Relaxed structures from a DFT study of PdZn (P4/mmm)

They can include metastable forms and reference structures, such as a clean host or a free molecule. Learned potentials proposed many of the starting structures, and made any amorphous part.

A crystal (PdZn), relaxed in rev-vdW-DF2:
2
Lattice="2.8879 0 0 0 2.8879 0 0 0 3.3974" pbc="T T T"
Pd 0 0 0
Zn 1.444 1.444 1.699
